Relaxed structures: In0.8125Ga0.1875As0.0625Sb0.9375/In0.875Al0.125As0.4375Sb0.5625 on In0.75Ga0.25Sb(001)

Each layer is strained to the substrate's lattice, and an alloy is one quasirandom cell.

Bulk In0.8125Ga0.1875As0.0625Sb0.9375, strained in its (001) plane (1 As, 3 Ga, 13 In and 15 Sb atoms), relaxed in r2SCAN+rVV10:
32
Lattice="9.0835 0 0 0 9.0835 0 0 0 12.8356" pbc="T T T"
In 0.037 4.581 0.803
In 4.501 4.566 0.819
In 0.035 9.042 0.813
In 4.5 9.053 0.831
Sb 6.836 0.016 2.438
Sb 6.825 4.537 2.403
Sb 2.255 4.622 2.516
Sb 2.239 9.007 2.55
Ga 2.241 6.796 4.045
In 6.836 6.8 4.035
In 2.162 2.294 4.122
In 6.935 2.299 4.124
Sb 4.448 6.808 5.532
Sb 4.536 2.269 5.634
Sb 0.089 6.724 5.624
As 0.022 2.377 5.725
In 0.037 0.073 7.138
Ga 0.042 4.482 7.143
In 4.512 4.571 7.222
In 4.502 9.048 7.218
Sb 6.927 4.533 8.684
Sb 6.83 0.006 8.767
Sb 2.167 4.606 8.796
Sb 2.249 9.002 8.88
In 2.257 2.284 10.406
In 6.83 2.291 10.401
Ga 2.233 6.787 10.371
In 6.839 6.79 10.368
Sb 0.09 6.812 11.944
Sb 4.444 6.798 11.916
Sb 4.533 2.276 12.038
Sb 0.012 2.268 12.063

Bulk In0.875Al0.125As0.4375Sb0.5625, strained in its (001) plane (2 Al, 7 As, 14 In and 9 Sb atoms), relaxed in r2SCAN+rVV10:
32
Lattice="9.0835 0 0 0 9.0835 0 0 0 12.2339" pbc="T T T"
In 0.118 0.084 0.729
In 0.038 4.451 0.654
In 4.519 4.567 0.779
In 4.414 9.067 0.848
As 2.227 0.036 2.345
Sb 6.843 0.019 2.315
Sb 2.244 4.51 2.38
Sb 6.847 4.509 2.36
In 2.184 6.921 3.827
In 2.268 2.163 3.938
In 6.914 6.829 3.955
In 6.791 2.234 4.064
As 0.049 2.255 5.419
As 0.057 6.832 5.395
As 4.463 2.152 5.492
Sb 4.499 6.915 5.452
In 0.13 4.555 6.812
In 0.112 9.075 6.844
Al 4.394 0.097 6.92
In 4.408 4.449 6.902
Sb 6.737 0.037 8.259
Sb 6.839 4.511 8.346
As 2.241 4.616 8.438
As 2.337 9.022 8.361
Al 2.281 6.831 9.691
In 2.208 2.261 9.816
In 6.795 6.852 9.886
In 6.924 2.232 9.98
Sb 0.135 6.838 11.326
As 0.069 2.242 11.406
Sb 4.518 2.258 11.443
Sb 4.397 6.832 11.358

A superlattice of the two layers (2 Al, 13 As, 4 Ga, 42 In and 35 Sb atoms), relaxed in r2SCAN:
96
Lattice="9.0835 0 0 0 9.0835 0 0 0 37.6162" pbc="T T T"
In 0.038 4.547 0.748
In 0.009 0.004 0.808
In 4.502 4.443 0.849
In 4.531 0.106 0.957
Sb 6.847 4.489 2.399
Sb 6.871 0.064 2.512
Sb 2.234 4.598 2.505
Sb 2.21 9.033 2.564
Ga 2.235 6.791 4.022
In 6.836 6.78 4.006
In 2.134 2.301 4.149
In 6.965 2.322 4.195
Sb 4.447 6.801 5.512
Sb 4.527 2.275 5.641
Sb 0.086 6.719 5.613
As 0.033 2.381 5.785
In 0.039 0.057 7.158
Ga 0.046 4.495 7.159
In 4.509 4.576 7.226
In 4.501 9.041 7.21
Sb 6.926 4.538 8.686
Sb 6.824 0.003 8.775
Sb 2.168 4.612 8.802
Sb 2.255 8.997 8.892
In 2.254 2.29 10.411
In 6.833 2.295 10.403
Ga 2.233 6.779 10.379
In 6.841 6.786 10.373
Sb 4.445 6.777 11.907
Sb 4.534 2.292 12.037
Sb 0.09 6.8 11.953
Sb 0.01 2.273 12.079
In 0.044 9.033 13.648
In 4.493 9.042 13.614
In 0.027 4.583 13.673
In 4.509 4.571 13.677
Sb 6.81 9.066 15.217
Sb 6.818 4.549 15.29
Sb 2.26 4.624 15.375
Sb 2.27 8.994 15.36
In 6.9 2.235 16.912
In 2.196 2.267 16.94
Ga 2.263 6.809 16.892
In 6.811 6.839 16.907
As 0.003 2.243 18.446
Sb 0.096 6.817 18.447
Sb 4.436 6.834 18.442
Sb 4.55 2.247 18.491
In 0.085 0.099 20.031
In 9.082 4.42 19.982
In 4.544 4.55 20.074
In 4.432 9.075 20.155
As 2.22 0.044 21.625
Sb 6.839 0.02 21.648
Sb 2.247 4.497 21.655
Sb 6.834 4.501 21.701
In 2.183 6.918 23.104
In 2.268 2.162 23.236
In 6.914 6.829 23.276
In 6.787 2.229 23.396
As 0.054 2.255 24.728
As 0.067 6.831 24.694
As 4.454 2.151 24.804
Sb 4.488 6.915 24.751
In 0.131 4.557 26.12
In 0.116 9.073 26.147
Al 4.389 0.094 26.222
In 4.405 4.453 26.206
Sb 6.733 0.034 27.559
Sb 6.837 4.514 27.653
As 2.242 4.618 27.743
As 2.34 9.021 27.662
Al 2.284 6.835 28.986
In 2.214 2.26 29.116
In 6.793 6.855 29.195
In 6.921 2.23 29.283
Sb 0.146 6.851 30.618
As 0.076 2.236 30.7
Sb 4.389 6.838 30.661
Sb 4.513 2.262 30.753
In 0.055 4.458 32.158
In 0.132 0.086 32.271
In 4.503 4.576 32.319
In 4.399 9.069 32.391
Sb 6.843 0.025 33.828
Sb 6.865 4.523 33.839
As 2.228 0.039 33.92
Sb 2.228 4.525 33.929
In 6.934 6.827 35.445
In 2.171 6.923 35.413
In 2.264 2.183 35.501
In 6.815 2.26 35.54
As 4.519 2.241 36.971
As 0.019 2.25 36.963
As 0.017 6.843 36.963
Sb 4.544 6.852 36.968
